Relaxed point defects in AgIn3Sb2Te2 (P-4m2)

Each is one defect in a periodic cell, named by the atoms that it adds and removes. Nearby atoms may have rearranged, and its site needn't be the most stable one. Unless it was free, the lattice is the bulk crystal's, which may come from another functional.

One interstitial Cu atom (Ag12CuIn36Sb24Te24, charge +1), relaxed in r2SCAN+rVV10:
97
Lattice="-9.157 0 13.0058 -13.7356 9.157 0 -13.7356 -9.157 0" pbc="T T T"
Ag -18.316 -4.551 0.008
Ag -9.152 -4.546 0.015
Ag -18.352 0.009 0.029
Ag -13.733 0.008 0.013
Ag -9.113 -0.007 0.025
Ag -18.313 4.568 0.012
Ag -13.734 4.568 0.012
Ag -9.158 4.563 0.012
Te -11.45 -4.552 1.546
Te -16.02 -4.543 1.547
Te -16.038 0.019 1.539
Te -11.427 0.012 1.539
Te -20.598 -4.575 1.554
Te -25.146 0.004 1.604
Te -20.654 0.004 1.566
Te -6.812 0.001 1.564
Te -2.316 0.009 1.615
Te -20.6 4.582 1.558
Te -16.022 4.57 1.555
Te -11.446 4.571 1.558
Cu -27.46 0.913 2.472
In -20.598 -2.292 3.23
In -16.042 -2.251 3.223
In -11.431 -2.259 3.222
In -6.872 -2.291 3.231
In -20.588 2.298 3.231
In -16.026 2.286 3.239
In -11.443 2.284 3.234
In -6.873 2.298 3.227
In -16.096 -6.764 3.275
In -25.177 -2.343 3.272
In -25.102 2.384 3.272
In -16.028 6.811 3.27
Sb -13.734 -2.256 4.83
Sb -18.353 -6.863 4.91
Sb -22.878 -2.296 4.873
Sb -18.314 -2.278 4.867
Sb -9.155 -2.283 4.866
Sb -27.467 2.266 4.862
Sb -22.847 2.29 4.907
Sb -18.31 2.291 4.873
Sb -13.733 2.283 4.862
Sb -9.156 2.293 4.863
Sb -13.737 6.84 4.887
Sb -18.327 6.856 4.875
In -22.89 -4.582 6.516
In -18.317 -4.555 6.524
In -13.732 -4.516 6.488
In -27.478 -0.028 6.521
In -22.899 -0.018 6.528
In -18.315 0.006 6.517
In -13.736 0.005 6.516
In -9.153 0.007 6.506
In -13.742 4.548 6.532
In -22.883 4.596 6.523
In -18.315 4.574 6.524
In -18.308 9.137 6.522
Sb -16.011 -4.578 8.137
Sb -11.441 -0.001 8.145
Sb -25.186 4.572 8.137
Sb -25.178 -4.575 8.153
Sb -20.607 -4.561 8.157
Sb -29.762 -0.006 8.161
Sb -25.19 -0.003 8.156
Sb -20.602 0.006 8.157
Sb -16.022 -0.001 8.153
Sb -6.869 0.002 8.152
Sb -20.6 4.583 8.166
Sb -16.031 4.574 8.167
In -20.602 -6.86 9.771
In -29.762 -2.292 9.799
In -25.19 -2.291 9.794
In -20.605 -2.277 9.797
In -16.018 -2.291 9.782
In -11.448 -2.292 9.772
In -29.748 2.293 9.78
In -25.194 2.289 9.788
In -20.605 2.292 9.796
In -16.034 2.283 9.795
In -11.443 2.289 9.774
In -20.608 6.877 9.791
Te -22.889 -6.858 11.448
Te -18.311 -6.815 11.438
Te -13.723 2.329 11.445
Te -32.059 -2.309 11.465
Te -27.475 -2.27 11.466
Te -22.896 -2.281 11.462
Te -18.302 -2.279 11.452
Te -13.721 -2.313 11.452
Te -27.475 2.284 11.464
Te -22.902 2.289 11.453
Te -18.312 2.274 11.468
Te -22.9 6.852 11.461
Ag -32.007 0.034 12.902
Ag -13.764 0.019 12.91
Ag -22.893 -4.571 13.002
Ag -9.154 -0.007 12.952
